Relaxed crystal structures

SmLu3Al2O9 (P21/c), relaxed in r2SCAN:
{"group": "P2_1/c", "cell": {"a": 7.291, "b": 10.346, "c": 11.108, "beta": 108.14}, "sites": [["Lu", "4e", 0.5125, 0.1105, 0.7823], ["Lu", "4e", 0.02, 0.0989, 0.7996], ["Sm", "4e", 0.3368, 0.1276, 0.4317], ["Lu", "4e", 0.844, 0.1261, 0.4206], ["Al", "4e", 0.2203, 0.1751, 0.1256], ["Al", "4e", 0.6582, 0.1693, 0.1098], ["O", "4e", 0.8052, 0.2516, 0.745], ["O", "4e", 0.2276, 0.2333, 0.7602], ["O", "4e", 0.2221, 0.0142, 0.17], ["O", "4e", 0.074, 0.226, 0.978], ["O", "4e", 0.4407, 0.2368, 0.118], ["O", "4e", 0.6401, 0.2273, 0.9575], ["O", "4e", 0.6893, 0.005, 0.1443], ["O", "4e", 0.0664, 0.9892, 0.3927], ["O", "4e", 0.5791, 0.0083, 0.3901]]}

CaLu3AlSiO9 (P21/c), relaxed in r2SCAN:
{"group": "P2_1/c", "cell": {"a": 7.305, "b": 10.306, "c": 10.928, "beta": 109.08}, "sites": [["Ca", "4e", 0.532, 0.1042, 0.7941], ["Lu", "4e", 0.0302, 0.0983, 0.8096], ["Lu", "4e", 0.33, 0.1185, 0.4329], ["Lu", "4e", 0.8411, 0.118, 0.4189], ["Al", "4e", 0.2208, 0.1814, 0.1272], ["Si", "4e", 0.6636, 0.1791, 0.1158], ["O", "4e", 0.7953, 0.2437, 0.7445], ["O", "4e", 0.2449, 0.2358, 0.7717], ["O", "4e", 0.1885, 0.0202, 0.1534], ["O", "4e", 0.0853, 0.2455, 0.9774], ["O", "4e", 0.4437, 0.2238, 0.1046], ["O", "4e", 0.6803, 0.2277, 0.9802], ["O", "4e", 0.7038, 0.0265, 0.1491], ["O", "4e", 0.0713, 0.9886, 0.3907], ["O", "4e", 0.5691, 0.0115, 0.3949]]}

CaLu3AlSiO9 (P21/c), relaxed in r2SCAN:
{"group": "P2_1/c", "cell": {"a": 7.27, "b": 10.193, "c": 11.042, "beta": 108.64}, "sites": [["Lu", "4e", 0.5155, 0.1156, 0.7837], ["Lu", "4e", 0.0188, 0.0993, 0.7982], ["Ca", "4e", 0.3461, 0.1244, 0.4368], ["Lu", "4e", 0.8387, 0.1203, 0.4259], ["Si", "4e", 0.2176, 0.1721, 0.126], ["Al", "4e", 0.655, 0.1652, 0.1124], ["O", "4e", 0.789, 0.247, 0.7497], ["O", "4e", 0.2104, 0.2452, 0.7511], ["O", "4e", 0.2129, 0.0164, 0.1538], ["O", "4e", 0.0698, 0.2184, 0.9896], ["O", "4e", 0.43, 0.2198, 0.1231], ["O", "4e", 0.6378, 0.2295, 0.9634], ["O", "4e", 0.6914, -0.0018, 0.142], ["O", "4e", 0.0618, 0.9884, 0.3892], ["O", "4e", 0.578, 0.0031, 0.3837]]}

YbLu3AlSiO9 (P21/c), relaxed in r2SCAN:
{"group": "P2_1/c", "cell": {"a": 7.271, "b": 10.202, "c": 11.061, "beta": 108.56}, "sites": [["Lu", "4e", 0.515, 0.1163, 0.7833], ["Lu", "4e", 0.0181, 0.099, 0.7978], ["Yb", "4e", 0.3467, 0.1235, 0.4356], ["Lu", "4e", 0.8399, 0.1216, 0.4263], ["Si", "4e", 0.2169, 0.1717, 0.1249], ["Al", "4e", 0.6552, 0.1648, 0.1126], ["O", "4e", 0.7873, 0.2468, 0.7497], ["O", "4e", 0.2085, 0.2446, 0.749], ["O", "4e", 0.2148, 0.0165, 0.1546], ["O", "4e", 0.0679, 0.2163, 0.9887], ["O", "4e", 0.4284, 0.2206, 0.1206], ["O", "4e", 0.6387, 0.2282, 0.9635], ["O", "4e", 0.6918, 0.9982, 0.1431], ["O", "4e", 0.063, 0.9895, 0.3895], ["O", "4e", 0.5778, 0.0043, 0.384]]}

SrLu3AlSiO9 (P21/c), relaxed in r2SCAN:
{"group": "P2_1/c", "cell": {"a": 7.362, "b": 10.249, "c": 11.184, "beta": 108.93}, "sites": [["Lu", "4e", 0.5097, 0.1118, 0.7852], ["Lu", "4e", 0.0185, 0.0983, 0.7955], ["Sr", "4e", 0.3416, 0.1267, 0.4317], ["Lu", "4e", 0.844, 0.1243, 0.4277], ["Si", "4e", 0.2226, 0.173, 0.1251], ["Al", "4e", 0.6598, 0.1634, 0.1139], ["O", "4e", 0.7979, 0.2506, 0.7497], ["O", "4e", 0.2091, 0.2355, 0.7412], ["O", "4e", 0.2164, 0.0204, 0.1632], ["O", "4e", 0.0786, 0.2137, 0.9871], ["O", "4e", 0.4378, 0.2162, 0.1279], ["O", "4e", 0.6461, 0.2246, 0.9653], ["O", "4e", 0.6913, 0.9958, 0.1374], ["O", "4e", 0.0539, 0.9851, 0.3899], ["O", "4e", 0.5905, 0.0053, 0.3785]]}

SrLu3GaSiO9 (P21/c), relaxed in r2SCAN:
{"group": "P2_1/c", "cell": {"a": 7.373, "b": 10.3, "c": 11.267, "beta": 108.87}, "sites": [["Lu", "4e", 0.5128, 0.1153, 0.7811], ["Lu", "4e", 0.0164, 0.1004, 0.7948], ["Sr", "4e", 0.3413, 0.1278, 0.432], ["Lu", "4e", 0.8441, 0.1229, 0.4285], ["Si", "4e", 0.2175, 0.1712, 0.1243], ["Ga", "4e", 0.6606, 0.1582, 0.1112], ["O", "4e", 0.7929, 0.2491, 0.7537], ["O", "4e", 0.1983, 0.2408, 0.7398], ["O", "4e", 0.2168, 0.0185, 0.1615], ["O", "4e", 0.0738, 0.2119, 0.9871], ["O", "4e", 0.4308, 0.22, 0.1281], ["O", "4e", 0.6415, 0.2276, 0.9596], ["O", "4e", 0.6899, 0.9853, 0.1371], ["O", "4e", 0.0536, 0.9848, 0.3893], ["O", "4e", 0.5905, 0.0052, 0.3789]]}

NaLu3Si2O9 (P21/c), relaxed in r2SCAN:
{"group": "P2_1/c", "cell": {"a": 7.295, "b": 10.073, "c": 10.95, "beta": 108.81}, "sites": [["Lu", "4e", 0.5112, 0.1155, 0.7807], ["Lu", "4e", 0.0252, 0.1025, 0.8013], ["Na", "4e", 0.3453, 0.1126, 0.432], ["Lu", "4e", 0.845, 0.117, 0.435], ["Si", "4e", 0.2213, 0.1686, 0.1274], ["Si", "4e", 0.6528, 0.1646, 0.1137], ["O", "4e", 0.7863, 0.2537, 0.7413], ["O", "4e", 0.225, 0.241, 0.7515], ["O", "4e", 0.211, 0.0119, 0.1553], ["O", "4e", 0.0723, 0.2145, 0.9908], ["O", "4e", 0.4393, 0.2072, 0.1225], ["O", "4e", 0.658, 0.2187, 0.9772], ["O", "4e", 0.6867, 0.0058, 0.1324], ["O", "4e", 0.0464, 0.9845, 0.3838], ["O", "4e", 0.5883, 0.006, 0.3752]]}

SrLu3AlSiO9 (P21/c), relaxed in r2SCAN:
{"group": "P2_1/n", "cell": {"a": 7.357, "b": 10.624, "c": 10.154, "beta": 90.49}, "sites": [["Lu", "4e", 0.3695, 0.2831, 0.388], ["Lu", "4e", 0.8643, 0.299, 0.4022], ["Sr", "4e", 0.382, 0.9282, 0.3674], ["Lu", "4e", 0.8717, 0.9307, 0.3794], ["Si", "4e", 0.1437, 0.118, 0.1709], ["Al", "4e", 0.5998, 0.1202, 0.1618], ["O", "4e", 0.6466, 0.2546, 0.2574], ["O", "4e", 0.0772, 0.2319, 0.2666], ["O", "4e", 0.1003, 0.1561, 0.0189], ["O", "4e", 0.0878, 0.9777, 0.2201], ["O", "4e", 0.3632, 0.1295, 0.1921], ["O", "4e", 0.6625, 0.9757, 0.2258], ["O", "4e", 0.6341, 0.1409, 0.9942], ["O", "4e", 0.1127, 0.8878, 0.5101], ["O", "4e", 0.647, 0.8826, 0.5036]]}

SrLu3AlSiO9 (P21/c), relaxed in r2SCAN:
{"group": "P2_1/c", "cell": {"a": 7.385, "b": 10.413, "c": 11.053, "beta": 109.11}, "sites": [["Sr", "4e", 0.5351, 0.1, 0.8056], ["Lu", "4e", 0.03, 0.0988, 0.8102], ["Lu", "4e", 0.3292, 0.1176, 0.4354], ["Lu", "4e", 0.8454, 0.1174, 0.4239], ["Al", "4e", 0.2179, 0.1827, 0.1279], ["Si", "4e", 0.6689, 0.1823, 0.123], ["O", "4e", 0.7935, 0.2434, 0.7531], ["O", "4e", 0.2393, 0.2391, 0.7727], ["O", "4e", 0.1719, 0.024, 0.1476], ["O", "4e", 0.0914, 0.2502, 0.9796], ["O", "4e", 0.445, 0.2147, 0.1082], ["O", "4e", 0.6892, 0.2385, 0.9932], ["O", "4e", 0.7173, 0.0309, 0.1466], ["O", "4e", 0.0705, 0.9887, 0.3894], ["O", "4e", 0.5716, 0.013, 0.3979]]}
